Relaxed structures from a DFT study of gaseous TaCl4Br; name: bromotetrachlorotantalum

They can include metastable forms and fragments. An ion may have rearranged or come apart. Learned potentials proposed many of the starting structures.

The neutral form of TaCl4Br (1 Br, 4 Cl and 1 Ta atoms, singlet), relaxed in ωB97X-D3(BJ):
6
pbc="F F F"
Ta 0.02 -0.017 -0.008
Cl 1.474 1.778 -0.091
Cl 1.316 -0.99 1.579
Cl -1.425 -1.818 0.075
Cl 0.387 -0.412 -2.21
Br -1.772 1.459 0.655

The cation of TaCl4Br (1 Br, 4 Cl and 1 Ta atoms, charge +1, doublet), relaxed in ωB97X-D3(BJ):
6
pbc="F F F"
Ta -0.216 -0.063 0.106
Cl -0.911 1.831 1.008
Cl -0.902 -1.537 1.62
Cl 1.982 -0.825 0.309
Cl -1.476 -0.603 -1.627
Br 1.522 1.197 -1.416

The anion of TaCl4Br (1 Br, 4 Cl and 1 Ta atoms, charge -1, doublet), relaxed in ωB97X-D3(BJ):
6
pbc="F F F"
Ta 0.049 -0.039 -0.017
Cl 1.571 1.819 -0.082
Cl 1.304 -1.011 1.68
Cl -1.471 -1.899 0.043
Cl 0.335 -0.349 -2.302
Br -1.788 1.478 0.679
